Relaxed point defects in ZrSc2Co (Pnma)

Each is one defect in a periodic cell, named by the atoms that it adds and removes. Nearby atoms may have rearranged, and its site needn't be the most stable one. Unless it was free, the lattice is the bulk crystal's, which may come from another functional.

One interstitial H atom (Co4HSc8Zr4, net moment 1.7 μB), relaxed in r2SCAN with the lattice free:
17
Lattice="-0.0064 -0.0065 5.7702 6.3372 0.0198 -0.0071 0.0277 8.8383 -0.011" pbc="T T T"
H 0.033 8.821 0.009
Co 3.904 6.666 0.246
Zr 0.27 2.229 0.77
Sc 2.08 5.001 1.036
Sc 2.107 8.264 1.041
Sc 5.25 5.003 1.887
Sc 5.249 8.28 1.891
Zr 3.418 2.219 2.133
Co 0.733 6.661 2.689
Co 5.637 2.157 3.103
Zr 2.951 6.598 3.658
Sc 1.12 0.538 3.901
Sc 1.119 3.815 3.905
Sc 4.263 0.554 4.751
Sc 4.289 3.816 4.755
Zr 6.099 6.588 5.022
Co 2.465 2.152 5.545
